Relaxed structures from a DFT study of the reaction C4H9S* + H2 → BuSH + H* at a full inhibitor layer of butanethiol (bound by BuSH → C4H9S* + ½ H2; 6.1 per nm²) on bare Cu(111)

They can include metastable forms and reference structures, such as a clean host or a free molecule. Learned potentials proposed many of the starting structures, and made any amorphous part.

A slab (C36Cu108H81S9), relaxed in r2SCAN+rVV10 with the first 54 atoms held:
234
Lattice="13.0813 0 0 -6.5407 11.3288 0 0 0 30" pbc="T T F"
Cu 2.907 0 6
Cu 7.267 0 6
Cu 11.628 0 6
Cu 0.727 1.259 6
Cu 5.087 1.259 6
Cu 9.448 1.259 6
Cu -1.454 2.518 6
Cu 2.907 2.518 6
Cu 7.267 2.518 6
Cu 0.727 3.776 6
Cu 5.087 3.776 6
Cu 9.448 3.776 6
Cu -1.454 5.035 6
Cu 2.907 5.035 6
Cu 7.267 5.035 6
Cu -3.634 6.294 6
Cu 0.727 6.294 6
Cu 5.087 6.294 6
Cu -1.454 7.553 6
Cu 2.907 7.553 6
Cu 7.267 7.553 6
Cu -3.634 8.811 6
Cu 0.727 8.811 6
Cu 5.087 8.811 6
Cu -5.814 10.07 6
Cu -1.453 10.07 6
Cu 2.907 10.07 6
Cu 1.454 0 8.056
Cu 5.814 0 8.056
Cu 10.174 0 8.056
Cu -0.727 1.259 8.056
Cu 3.634 1.259 8.056
Cu 7.994 1.259 8.056
Cu 1.454 2.518 8.056
Cu 5.814 2.518 8.056
Cu 10.174 2.518 8.056
Cu -0.727 3.776 8.056
Cu 3.634 3.776 8.056
Cu 7.994 3.776 8.056
Cu -2.907 5.035 8.056
Cu 1.454 5.035 8.056
Cu 5.814 5.035 8.056
Cu -0.727 6.294 8.056
Cu 3.634 6.294 8.056
Cu 7.994 6.294 8.056
Cu -2.907 7.553 8.056
Cu 1.454 7.553 8.056
Cu 5.814 7.553 8.056
Cu -5.087 8.811 8.056
Cu -0.727 8.811 8.056
Cu 3.634 8.811 8.056
Cu -2.907 10.07 8.056
Cu 1.454 10.07 8.056
Cu 5.814 10.07 8.056
Cu 2.166 1.249 10.133
Cu 6.526 1.249 10.133
Cu 10.886 1.249 10.133
Cu -0.005 2.516 10.093
Cu 4.356 2.516 10.093
Cu 8.716 2.516 10.093
Cu 2.178 3.757 10.095
Cu 6.539 3.757 10.095
Cu 10.899 3.757 10.095
Cu -0.014 5.025 10.133
Cu 4.346 5.026 10.133
Cu 8.706 5.025 10.133
Cu -2.184 6.292 10.093
Cu 2.176 6.292 10.093
Cu 6.536 6.292 10.093
Cu -0.002 7.533 10.094
Cu 4.358 7.533 10.095
Cu 8.719 7.533 10.094
Cu -2.195 8.802 10.133
Cu 2.166 8.801 10.133
Cu 6.526 8.802 10.134
Cu -4.365 10.069 10.093
Cu -0.004 10.069 10.092
Cu 4.356 10.068 10.093
Cu -2.182 11.31 10.094
Cu 2.178 11.31 10.094
Cu 6.538 11.309 10.095
Cu 0.732 1.253 12.147
Cu 5.093 1.253 12.146
Cu 9.453 1.253 12.147
Cu -1.446 2.558 12.147
Cu 2.915 2.558 12.147
Cu 7.275 2.558 12.147
Cu 0.734 3.722 12.145
Cu 5.095 3.722 12.144
Cu 9.455 3.722 12.145
Cu -1.448 5.029 12.145
Cu 2.912 5.029 12.147
Cu 7.273 5.029 12.146
Cu -3.625 6.334 12.147
Cu 0.734 6.334 12.146
Cu 5.095 6.334 12.147
Cu -1.446 7.498 12.145
Cu 2.913 7.498 12.145
Cu 7.276 7.498 12.145
Cu -3.628 8.805 12.146
Cu 0.732 8.805 12.145
Cu 5.093 8.805 12.147
Cu -5.806 10.111 12.147
Cu -1.445 10.11 12.146
Cu 2.914 10.111 12.145
Cu -3.626 11.274 12.145
Cu 0.734 11.274 12.144
Cu 5.094 11.274 12.144
S 3.571 1.248 13.916
S 7.932 1.249 13.916
S 12.292 1.25 13.916
S 1.392 5.027 13.917
S 5.755 5.024 13.916
S 10.114 5.024 13.916
S -0.788 8.801 13.916
S 3.572 8.802 13.916
S 7.933 8.803 13.915
H 1.018 0.38 15.249
H 7.557 4.146 15.25
H 5.364 0.353 15.251
H 9.729 0.369 15.256
H 5.366 2.123 15.258
H 9.722 2.139 15.255
H 0.989 2.15 15.263
H -1.178 4.123 15.252
H 3.184 4.136 15.255
H -1.166 5.894 15.255
H 3.192 5.906 15.251
H 7.54 5.916 15.26
H -3.363 7.907 15.258
H 1.005 7.908 15.25
H 5.353 7.887 15.254
H -3.346 9.677 15.25
H 1.009 9.678 15.255
H 5.38 9.657 15.257
C 4.731 1.238 15.357
C 0.37 1.254 15.358
C 9.092 1.251 15.358
C -1.805 5.013 15.357
C 2.555 5.024 15.357
C 6.915 5.024 15.358
C -3.988 8.799 15.357
C 0.374 8.793 15.356
C 4.733 8.782 15.358
H 12.027 0.338 16.676
H 3.285 0.359 16.676
H 7.648 0.37 16.679
C -0.418 1.231 16.654
C 3.944 1.235 16.654
C 8.304 1.248 16.654
H -1.102 2.087 16.679
H 3.282 2.109 16.68
H 7.639 2.12 16.677
H 5.483 4.124 16.679
H 9.824 4.145 16.678
H 1.103 4.16 16.681
C -2.59 5.015 16.655
C 1.77 5.03 16.655
C 6.129 5.01 16.655
H -3.244 5.895 16.682
H 1.115 5.91 16.679
H 5.455 5.874 16.681
H -1.072 7.916 16.678
H 3.27 7.929 16.676
H 7.634 7.947 16.681
C -4.774 8.812 16.654
C -0.412 8.792 16.654
C 3.946 8.792 16.654
H -5.422 9.697 16.677
H -1.073 9.666 16.679
H 3.301 9.679 16.68
H 1.165 0.4 17.856
H 5.501 0.36 17.856
H 9.868 0.387 17.857
C 4.84 1.234 17.888
C 0.477 1.253 17.889
C 9.199 1.254 17.889
H 1.112 2.146 17.86
H 5.502 2.107 17.857
H 9.853 2.133 17.859
H -1.039 4.126 17.855
H 3.324 4.148 17.855
H 7.703 4.16 17.855
C -1.692 5.006 17.888
C 2.668 5.025 17.888
C 7.027 5.022 17.889
H -1.021 5.873 17.854
H 3.335 5.895 17.855
H 7.674 5.907 17.857
H -3.227 7.92 17.857
H 1.147 7.919 17.855
H 5.484 7.886 17.858
C -3.877 8.802 17.888
C 0.485 8.792 17.887
C 4.842 8.773 17.889
H 5.522 9.631 17.857
H -3.203 9.666 17.854
H 1.146 9.666 17.855
C -0.314 1.226 19.191
C 4.049 1.233 19.19
C 8.408 1.247 19.191
C -2.48 5.016 19.191
C 1.879 5.031 19.191
C 6.238 5.008 19.192
C -4.666 8.815 19.191
C -0.304 8.791 19.19
C 4.051 8.791 19.191
H 12.151 0.325 19.259
H 3.406 0.351 19.261
H 7.771 0.361 19.26
H -0.985 2.087 19.262
H 3.403 2.113 19.258
H 7.756 2.123 19.26
H 5.608 4.116 19.261
H 9.95 4.141 19.264
H 1.228 4.155 19.261
H -3.116 5.903 19.26
H 1.242 5.917 19.262
H 5.579 5.878 19.263
H -0.949 7.91 19.259
H 3.387 7.924 19.261
H 7.759 7.943 19.263
H -5.298 9.705 19.26
H -0.949 9.672 19.261
H 3.425 9.686 19.259
H 0.347 1.245 20.06
H 4.711 1.236 20.059
H 9.069 1.253 20.06
H -1.816 5.011 20.059
H 2.542 5.025 20.059
H 6.9 5.018 20.06
H -4.003 8.808 20.059
H 0.358 8.79 20.059
H 4.712 8.778 20.06

A slab (C36Cu108H83S9), relaxed in r2SCAN+rVV10 with the first 54 atoms held:
236
Lattice="13.0813 0 0 -6.5407 11.3288 0 0 0 30" pbc="T T F"
Cu 2.907 0 6
Cu 7.267 0 6
Cu 11.628 0 6
Cu 0.727 1.259 6
Cu 5.087 1.259 6
Cu 9.448 1.259 6
Cu -1.454 2.518 6
Cu 2.907 2.518 6
Cu 7.267 2.518 6
Cu 0.727 3.776 6
Cu 5.087 3.776 6
Cu 9.448 3.776 6
Cu -1.454 5.035 6
Cu 2.907 5.035 6
Cu 7.267 5.035 6
Cu -3.634 6.294 6
Cu 0.727 6.294 6
Cu 5.087 6.294 6
Cu -1.454 7.553 6
Cu 2.907 7.553 6
Cu 7.267 7.553 6
Cu -3.634 8.811 6
Cu 0.727 8.811 6
Cu 5.087 8.811 6
Cu -5.814 10.07 6
Cu -1.453 10.07 6
Cu 2.907 10.07 6
Cu 1.454 0 8.056
Cu 5.814 0 8.056
Cu 10.174 0 8.056
Cu -0.727 1.259 8.056
Cu 3.634 1.259 8.056
Cu 7.994 1.259 8.056
Cu 1.454 2.518 8.056
Cu 5.814 2.518 8.056
Cu 10.174 2.518 8.056
Cu -0.727 3.776 8.056
Cu 3.634 3.776 8.056
Cu 7.994 3.776 8.056
Cu -2.907 5.035 8.056
Cu 1.454 5.035 8.056
Cu 5.814 5.035 8.056
Cu -0.727 6.294 8.056
Cu 3.634 6.294 8.056
Cu 7.994 6.294 8.056
Cu -2.907 7.553 8.056
Cu 1.454 7.553 8.056
Cu 5.814 7.553 8.056
Cu -5.087 8.811 8.056
Cu -0.727 8.811 8.056
Cu 3.634 8.811 8.056
Cu -2.907 10.07 8.056
Cu 1.454 10.07 8.056
Cu 5.814 10.07 8.056
Cu 6.524 1.25 10.134
Cu 2.168 1.25 10.134
Cu 10.887 1.255 10.128
Cu -0.004 2.514 10.108
Cu 4.356 2.517 10.094
Cu 8.715 2.517 10.093
Cu 2.176 3.755 10.1
Cu 6.538 3.756 10.097
Cu 10.904 3.751 10.104
Cu -0.015 5.024 10.134
Cu 4.345 5.023 10.13
Cu 8.707 5.025 10.133
Cu -2.185 6.29 10.093
Cu 2.177 6.293 10.089
Cu 6.537 6.288 10.089
Cu -0.003 7.537 10.087
Cu 4.359 7.535 10.093
Cu 8.72 7.533 10.093
Cu -2.195 8.803 10.13
Cu 2.167 8.803 10.134
Cu 6.528 8.801 10.132
Cu -4.364 10.069 10.096
Cu -0.005 10.07 10.09
Cu 4.353 10.064 10.083
Cu -2.183 11.31 10.095
Cu 2.179 11.31 10.094
Cu 6.544 11.313 10.098
Cu 5.086 1.253 12.149
Cu 9.457 1.253 12.143
Cu 5.092 3.721 12.149
Cu 9.455 3.722 12.142
Cu 2.912 5.031 12.143
Cu 7.271 5.024 12.148
Cu -3.627 6.336 12.146
Cu 0.73 6.348 12.131
Cu 5.089 6.334 12.135
Cu -1.446 7.499 12.135
Cu 2.917 7.501 12.142
Cu 7.265 7.487 12.134
Cu -3.626 8.807 12.145
Cu 0.735 8.812 12.142
Cu 5.093 8.814 12.147
Cu -1.443 10.114 12.146
Cu -3.622 11.271 12.148
Cu 0.734 11.28 12.14
Cu 5.092 11.289 12.109
Cu 0.754 1.248 12.163
Cu -1.447 2.54 12.183
Cu 2.918 2.56 12.152
Cu 7.273 2.552 12.151
Cu 0.733 3.734 12.158
Cu -1.453 5.025 12.151
Cu -5.81 10.101 12.157
Cu 2.92 10.116 12.152
S 7.957 1.247 13.917
S 3.545 1.254 13.929
S 5.751 5.001 13.913
S 10.09 5.042 13.92
S 1.405 5.103 13.913
S 7.963 8.699 13.911
S -0.788 8.818 13.906
S 3.57 8.811 13.916
S -0.654 1.354 13.953
H -3.261 7.736 15.116
H 5.405 0.426 15.22
H 9.824 0.449 15.225
H 5.347 2.196 15.218
H 0.429 3.07 15.247
H 3.29 5.907 15.189
H -1.239 6.03 15.247
H 0.945 9.827 15.229
H 5.341 9.767 15.239
C 4.747 1.29 15.339
C 9.132 1.285 15.35
H 9.7 2.215 15.259
H 7.377 3.856 15.262
H 3.08 4.155 15.344
H -1.166 4.263 15.269
H 7.656 5.601 15.255
H 5.384 7.995 15.272
H 1.042 8.062 15.268
H 1.278 1.537 15.366
C 0.293 1.999 15.407
C 6.891 4.831 15.362
C -1.834 5.119 15.363
C 2.557 5.116 15.365
C -3.972 8.529 15.356
C 0.36 8.911 15.351
C 4.731 8.867 15.357
H -3.423 9.473 15.404
H -5.444 10.756 15.543
H -5.302 10.914 16.258
H 12.251 0.654 16.647
C 8.35 1.205 16.648
H 1.293 6.299 16.635
H 7.983 7.225 16.645
C -4.744 8.26 16.637
C -0.432 8.892 16.645
H 7.77 0.275 16.661
H 3.376 0.362 16.7
C 3.996 1.265 16.657
C -0.444 1.679 16.694
H 7.612 2.013 16.675
H 3.301 2.113 16.698
H 5.294 4.231 16.666
H 9.837 4.199 16.694
H 0.977 4.584 16.717
C 6.109 4.964 16.655
C -2.61 5.094 16.666
C 1.784 5.32 16.654
H -3.293 5.948 16.699
H 5.627 5.949 16.685
H -1.049 7.986 16.677
H 3.304 7.979 16.692
C 3.939 8.872 16.651
H 7.441 8.881 16.664
H -1.135 9.734 16.658
H 3.255 9.729 16.657
H -1.325 2.324 16.78
H 5.618 0.464 17.827
H 9.988 0.481 17.845
H 5.536 2.21 17.828
H 3.474 5.947 17.837
H -3.486 9.553 17.802
H 1.078 9.849 17.843
H 5.471 9.814 17.83
H 1.26 1.102 17.867
C 4.919 1.306 17.871
C 9.237 1.278 17.886
C 0.436 1.82 17.933
H 9.801 2.217 17.868
H 0.908 2.808 17.943
H 7.464 3.804 17.863
H 3.166 4.228 17.886
H -1.017 4.263 17.85
C 6.976 4.784 17.898
C -1.701 5.117 17.892
C 2.669 5.206 17.892
H 7.788 5.516 17.888
H -1.064 6.008 17.857
H -3.045 7.867 17.913
H 1.165 8.109 17.858
H 5.519 8.065 17.87
C -3.907 8.543 17.882
C 0.46 8.946 17.882
C 4.835 8.921 17.884
H 12.283 0.61 19.245
C 8.453 1.185 19.189
C 4.149 1.27 19.184
C -0.333 1.6 19.229
C 6.183 4.919 19.192
C -2.477 5.086 19.202
C 1.897 5.377 19.195
H 1.397 6.349 19.235
C -4.707 8.428 19.173
C -0.33 8.919 19.183
C 4.045 8.926 19.186
H 7.57 9.168 19.197
H -1.03 9.758 19.237
H 3.376 9.789 19.238
H 7.895 0.247 19.254
H 3.547 0.36 19.262
H 7.728 1.999 19.273
H 3.465 2.12 19.263
H -1.133 2.337 19.344
H 5.391 4.167 19.251
H 9.975 4.193 19.266
H 1.124 4.611 19.3
H 5.705 5.901 19.258
H -3.134 5.955 19.294
H 7.912 7.441 19.269
H -0.915 7.999 19.271
H 3.428 8.027 19.272
H 4.822 1.3 20.045
H 9.117 1.238 20.056
H 0.321 1.676 20.1
H 6.824 4.8 20.068
H -1.805 5.084 20.063
H 2.558 5.306 20.061
H -4.077 8.588 20.05
H 0.33 8.978 20.052
H 4.706 8.961 20.055

A slab (C36Cu108H83S9), relaxed in r2SCAN+rVV10 with the first 54 atoms held:
236
Lattice="13.0813 0 0 -6.5407 11.3288 0 0 0 30" pbc="T T F"
Cu 2.907 0 6
Cu 7.267 0 6
Cu 11.628 0 6
Cu 0.727 1.259 6
Cu 5.087 1.259 6
Cu 9.448 1.259 6
Cu -1.454 2.518 6
Cu 2.907 2.518 6
Cu 7.267 2.518 6
Cu 0.727 3.776 6
Cu 5.087 3.776 6
Cu 9.448 3.776 6
Cu -1.454 5.035 6
Cu 2.907 5.035 6
Cu 7.267 5.035 6
Cu -3.634 6.294 6
Cu 0.727 6.294 6
Cu 5.087 6.294 6
Cu -1.454 7.553 6
Cu 2.907 7.553 6
Cu 7.267 7.553 6
Cu -3.634 8.811 6
Cu 0.727 8.811 6
Cu 5.087 8.811 6
Cu -5.814 10.07 6
Cu -1.453 10.07 6
Cu 2.907 10.07 6
Cu 1.454 0 8.056
Cu 5.814 0 8.056
Cu 10.174 0 8.056
Cu -0.727 1.259 8.056
Cu 3.634 1.259 8.056
Cu 7.994 1.259 8.056
Cu 1.454 2.518 8.056
Cu 5.814 2.518 8.056
Cu 10.174 2.518 8.056
Cu -0.727 3.776 8.056
Cu 3.634 3.776 8.056
Cu 7.994 3.776 8.056
Cu -2.907 5.035 8.056
Cu 1.454 5.035 8.056
Cu 5.814 5.035 8.056
Cu -0.727 6.294 8.056
Cu 3.634 6.294 8.056
Cu 7.994 6.294 8.056
Cu -2.907 7.553 8.056
Cu 1.454 7.553 8.056
Cu 5.814 7.553 8.056
Cu -5.087 8.811 8.056
Cu -0.727 8.811 8.056
Cu 3.634 8.811 8.056
Cu -2.907 10.07 8.056
Cu 1.454 10.07 8.056
Cu 5.814 10.07 8.056
Cu 2.166 1.249 10.129
Cu 6.526 1.25 10.135
Cu 10.888 1.248 10.134
Cu -0.004 2.516 10.097
Cu 4.356 2.517 10.09
Cu 8.713 2.511 10.082
Cu 2.178 3.757 10.094
Cu 6.54 3.758 10.093
Cu 10.905 3.759 10.099
Cu -0.012 5.026 10.134
Cu 4.344 5.026 10.133
Cu 8.707 5.03 10.128
Cu -2.184 6.289 10.108
Cu 2.176 6.294 10.095
Cu 6.535 6.293 10.093
Cu -0.004 7.531 10.1
Cu 4.358 7.531 10.096
Cu 8.724 7.527 10.104
Cu -2.195 8.8 10.135
Cu 2.166 8.799 10.131
Cu 6.528 8.8 10.131
Cu -4.364 10.066 10.093
Cu -0.002 10.068 10.089
Cu 4.357 10.065 10.09
Cu -2.182 11.312 10.088
Cu 2.178 11.311 10.093
Cu 6.539 11.309 10.092
Cu 0.739 1.254 12.143
Cu 5.093 1.259 12.144
Cu 9.452 1.261 12.148
Cu 2.918 2.562 12.145
Cu 7.28 2.564 12.148
Cu 0.738 3.718 12.147
Cu 5.095 3.726 12.139
Cu 9.452 3.735 12.109
Cu 2.906 5.029 12.148
Cu 7.276 5.029 12.143
Cu 7.274 7.498 12.142
Cu 0.733 8.807 12.144
Cu 5.094 8.8 12.145
Cu -5.807 10.111 12.144
Cu -1.448 10.123 12.131
Cu 2.911 10.11 12.136
Cu -3.624 11.273 12.135
Cu 0.737 11.277 12.143
Cu 5.085 11.264 12.138
Cu -1.449 2.546 12.159
Cu -1.426 5.022 12.162
Cu -3.628 6.314 12.183
Cu 0.739 6.335 12.154
Cu 5.094 6.327 12.15
Cu -1.447 7.507 12.157
Cu 2.913 7.498 12.151
Cu -3.631 8.8 12.151
S 12.344 1.141 13.912
S 3.562 1.263 13.908
S 7.925 1.263 13.916
S 1.366 5.023 13.93
S 5.773 5.019 13.919
S 3.583 8.778 13.913
S 7.914 8.817 13.918
S -0.778 8.87 13.912
S -2.838 5.124 13.951
H 1.109 0.171 15.126
H 9.7 2.208 15.241
H 5.292 2.279 15.231
H 3.226 4.194 15.222
H 7.634 4.2 15.222
H 3.165 5.964 15.224
H -1.753 6.833 15.25
H 1.118 9.651 15.187
H 9.751 0.436 15.252
H 5.408 0.514 15.256
C 9.094 1.304 15.35
C 4.718 1.356 15.349
C 6.952 5.044 15.348
C 2.566 5.057 15.342
H 7.531 5.967 15.257
H 5.202 7.628 15.266
H 0.884 7.902 15.343
H -3.353 8.016 15.269
H 5.485 9.372 15.26
H -3.411 9.783 15.257
C 0.399 0.966 15.364
H 0.951 1.908 15.414
H -0.901 5.301 15.36
C -1.887 5.762 15.405
C 4.717 8.603 15.365
C -4.014 8.877 15.365
C 0.374 8.87 15.363
H -1.074 3.192 15.549
H -0.947 3.349 16.266
C -0.376 0.699 16.643
C 3.933 1.319 16.647
C 8.308 1.291 16.647
H 10.08 4.409 16.645
C 6.171 4.973 16.647
H -0.869 10.074 16.635
H 3.334 0.401 16.68
H 7.687 0.387 16.685
H 11.811 1.323 16.669
H 3.214 2.147 16.665
H 7.61 2.137 16.66
H 1.195 4.124 16.699
H 5.579 4.052 16.66
C 1.814 5.027 16.659
C -2.621 5.436 16.692
H 5.444 5.791 16.677
H 1.118 5.874 16.701
H 3.115 8.006 16.665
H 7.645 7.961 16.687
H -1.219 8.365 16.711
C 3.932 8.737 16.656
C -4.796 8.851 16.665
C -0.397 9.085 16.652
H -5.473 9.709 16.699
H 3.453 9.724 16.686
H 5.806 10.994 16.651
H -3.506 6.076 16.779
H 0.888 1.986 17.807
H 9.83 2.249 17.826
H 5.429 2.305 17.84
H 3.434 4.223 17.828
H 7.8 4.224 17.842
H 3.353 5.969 17.834
H 1.303 9.676 17.839
H 1.32 0.299 17.92
H 9.9 0.501 17.862
H 5.551 0.567 17.852
C 0.462 0.979 17.888
C 9.205 1.348 17.879
C 4.829 1.389 17.88
H -0.909 4.875 17.864
C 7.061 5.033 17.885
C 2.735 5.065 17.874
C -1.742 5.582 17.931
H 7.64 5.963 17.866
H -1.282 6.577 17.944
H 5.28 7.571 17.866
H -3.215 8.005 17.854
H 0.962 7.963 17.882
C 4.796 8.553 17.901
C -3.893 8.863 17.896
C 0.484 8.95 17.891
H 5.612 9.281 17.892
H -3.251 9.751 17.868
C -0.34 0.872 19.179
C 4.045 1.345 19.184
C 8.416 1.34 19.181
H 11.941 1.616 19.201
H 3.33 2.17 19.242
H 7.734 2.193 19.234
H 10.127 4.351 19.242
C 1.964 5.026 19.187
C 6.278 4.952 19.189
C -2.508 5.349 19.227
C 4.002 8.691 19.194
C -4.676 8.83 19.202
C -0.286 9.131 19.192
H -0.762 10.115 19.238
H 3.477 0.414 19.272
H 7.812 0.432 19.267
H 5.706 4.022 19.255
H 1.361 4.116 19.261
H 5.565 5.777 19.274
H 1.281 5.877 19.267
H -3.322 6.071 19.341
H 3.205 7.944 19.25
H 7.769 7.942 19.257
H -1.078 8.384 19.291
H -5.327 9.704 19.296
H 3.531 9.677 19.261
H 5.734 11.217 19.279
H 2.636 5.052 20.048
H 0.292 1.032 20.056
H 4.707 1.414 20.051
H 9.076 1.385 20.051
H 6.943 4.995 20.055
H -1.857 5.438 20.099
H 4.641 8.567 20.07
H -4.009 8.818 20.067
H 0.371 9.038 20.06

A slab (C36Cu108H81S9), relaxed in r2SCAN+rVV10 with the first 54 atoms held:
234
Lattice="13.0813 0 0 -6.5407 11.3288 0 0 0 30" pbc="T T F"
Cu 2.907 0 6
Cu 7.267 0 6
Cu 11.628 0 6
Cu 0.727 1.259 6
Cu 5.087 1.259 6
Cu 9.448 1.259 6
Cu -1.454 2.518 6
Cu 2.907 2.518 6
Cu 7.267 2.518 6
Cu 0.727 3.776 6
Cu 5.087 3.776 6
Cu 9.448 3.776 6
Cu -1.454 5.035 6
Cu 2.907 5.035 6
Cu 7.267 5.035 6
Cu -3.634 6.294 6
Cu 0.727 6.294 6
Cu 5.087 6.294 6
Cu -1.454 7.553 6
Cu 2.907 7.553 6
Cu 7.267 7.553 6
Cu -3.634 8.811 6
Cu 0.727 8.811 6
Cu 5.087 8.811 6
Cu -5.814 10.07 6
Cu -1.453 10.07 6
Cu 2.907 10.07 6
Cu 1.454 0 8.056
Cu 5.814 0 8.056
Cu 10.174 0 8.056
Cu -0.727 1.259 8.056
Cu 3.634 1.259 8.056
Cu 7.994 1.259 8.056
Cu 1.454 2.518 8.056
Cu 5.814 2.518 8.056
Cu 10.174 2.518 8.056
Cu -0.727 3.776 8.056
Cu 3.634 3.776 8.056
Cu 7.994 3.776 8.056
Cu -2.907 5.035 8.056
Cu 1.454 5.035 8.056
Cu 5.814 5.035 8.056
Cu -0.727 6.294 8.056
Cu 3.634 6.294 8.056
Cu 7.994 6.294 8.056
Cu -2.907 7.553 8.056
Cu 1.454 7.553 8.056
Cu 5.814 7.553 8.056
Cu -5.087 8.811 8.056
Cu -0.727 8.811 8.056
Cu 3.634 8.811 8.056
Cu -2.907 10.07 8.056
Cu 1.454 10.07 8.056
Cu 5.814 10.07 8.056
Cu 2.166 1.249 10.136
Cu 6.527 1.249 10.132
Cu 10.887 1.249 10.133
Cu -0.004 2.516 10.095
Cu 4.356 2.515 10.093
Cu 8.717 2.516 10.093
Cu 2.178 3.757 10.096
Cu 6.538 3.757 10.095
Cu 10.899 3.757 10.094
Cu -0.015 5.025 10.132
Cu 4.345 5.025 10.135
Cu 8.706 5.025 10.133
Cu -2.185 6.292 10.092
Cu 2.176 6.292 10.092
Cu 6.536 6.292 10.093
Cu -0.002 7.533 10.092
Cu 4.36 7.533 10.094
Cu 8.719 7.533 10.095
Cu -2.195 8.802 10.134
Cu 2.167 8.802 10.131
Cu 6.527 8.802 10.134
Cu -4.365 10.069 10.093
Cu -0.004 10.069 10.093
Cu 4.357 10.068 10.093
Cu -2.182 11.308 10.096
Cu 2.179 11.309 10.094
Cu 6.539 11.31 10.095
Cu 0.732 1.254 12.148
Cu 5.095 1.251 12.146
Cu 9.452 1.252 12.147
Cu -1.446 2.558 12.147
Cu 2.914 2.559 12.149
Cu 7.276 2.558 12.148
Cu 0.734 3.724 12.148
Cu 5.094 3.722 12.145
Cu 9.455 3.722 12.144
Cu -1.448 5.029 12.145
Cu 2.91 5.03 12.148
Cu 7.273 5.029 12.146
Cu -3.626 6.333 12.148
Cu 0.735 6.336 12.142
Cu 5.095 6.334 12.148
Cu -1.447 7.499 12.143
Cu 2.916 7.498 12.142
Cu 7.275 7.498 12.145
Cu -3.627 8.805 12.144
Cu 0.734 8.805 12.144
Cu 5.093 8.805 12.146
Cu -5.805 10.112 12.147
Cu 2.916 10.11 12.146
Cu -3.625 11.275 12.149
Cu 0.735 11.274 12.143
Cu 5.095 11.275 12.144
Cu -1.444 10.108 12.151
S 7.927 1.248 13.918
S 3.581 1.257 13.916
S 12.294 1.251 13.917
S 1.384 5.03 13.919
S 5.756 5.026 13.916
S 10.119 5.024 13.916
S -0.784 8.797 13.917
S 3.576 8.801 13.916
S 7.942 8.802 13.914
H 3.194 5.896 15.249
H 7.557 5.912 15.245
H 1.018 9.68 15.247
H 1.02 0.388 15.255
H 5.389 0.401 15.256
H 9.732 0.373 15.252
H 9.717 2.143 15.255
H 0.998 2.158 15.25
H 5.351 2.171 15.264
H 3.176 4.125 15.251
H 7.543 4.142 15.264
H -1.166 4.15 15.259
H -1.177 5.921 15.257
H -3.358 7.902 15.258
H 0.999 7.909 15.267
H 5.375 7.926 15.255
H -3.338 9.672 15.252
H 5.367 9.696 15.251
C 0.376 1.265 15.356
C 4.736 1.272 15.362
C 9.091 1.252 15.357
C -1.805 5.031 15.36
C 2.552 5.017 15.355
C 6.917 5.034 15.358
C -3.982 8.795 15.357
C 0.375 8.802 15.36
C 4.738 8.808 15.356
H 3.318 0.351 16.683
H 7.656 0.361 16.68
H 12.023 0.375 16.681
C 3.948 1.248 16.657
C 8.306 1.243 16.655
C -0.41 1.259 16.654
H -1.082 2.125 16.676
H 3.258 2.1 16.679
H 7.635 2.11 16.681
H 9.835 4.148 16.683
H 1.097 4.163 16.681
H 5.454 4.19 16.683
C -2.592 5.028 16.657
C 1.77 5.029 16.655
C 6.13 5.053 16.655
H -3.259 5.898 16.679
H 1.122 5.913 16.681
H 5.485 5.939 16.675
H 3.293 7.93 16.678
H 7.636 7.945 16.676
H -1.089 7.963 16.685
C -4.77 8.808 16.653
C -0.412 8.825 16.656
C 3.951 8.808 16.653
H -5.416 9.694 16.676
H -1.056 9.712 16.674
H 3.287 9.68 16.675
H 1.163 0.413 17.857
H 5.537 0.434 17.861
H 9.876 0.389 17.855
C 0.486 1.275 17.888
C 4.843 1.282 17.892
C 9.204 1.254 17.888
H 9.854 2.135 17.855
H 1.132 2.159 17.855
H 5.472 2.179 17.859
H 3.316 4.131 17.855
H -1.028 4.168 17.859
H 7.676 4.159 17.857
C -1.695 5.036 17.89
C 2.67 5.016 17.887
C 7.028 5.042 17.888
H -1.04 5.914 17.856
H 3.347 5.878 17.851
H 7.702 5.905 17.854
H -3.232 7.906 17.859
H 1.129 7.929 17.863
H 5.511 7.942 17.858
C -3.876 8.793 17.889
C 0.484 8.815 17.891
C 4.846 8.813 17.888
H -3.197 9.652 17.856
H 1.162 9.675 17.855
H 5.504 9.688 17.855
C 8.415 1.245 19.191
C -0.305 1.263 19.19
C 4.054 1.254 19.194
C -2.484 5.032 19.194
C 1.883 5.033 19.191
C 6.239 5.056 19.191
C -4.669 8.811 19.189
C -0.306 8.835 19.192
C 4.054 8.811 19.189
H 3.445 0.348 19.265
H 7.785 0.354 19.264
H 12.149 0.37 19.262
H -0.966 2.132 19.256
H 3.375 2.108 19.262
H 7.757 2.116 19.259
H 9.959 4.147 19.265
H 1.224 4.164 19.265
H 5.581 4.185 19.264
H -3.134 5.909 19.264
H 1.254 5.925 19.26
H 5.608 5.947 19.261
H 3.413 7.928 19.258
H 7.751 7.943 19.26
H -0.968 7.967 19.266
H -5.296 9.705 19.255
H -0.934 9.729 19.259
H 3.407 9.69 19.258
H 0.356 1.278 20.059
H 4.715 1.281 20.063
H 9.078 1.257 20.059
H -1.821 5.037 20.061
H 2.547 5.025 20.058
H 6.902 5.048 20.059
H -4.009 8.8 20.06
H 0.355 8.826 20.062
H 4.715 8.814 20.059
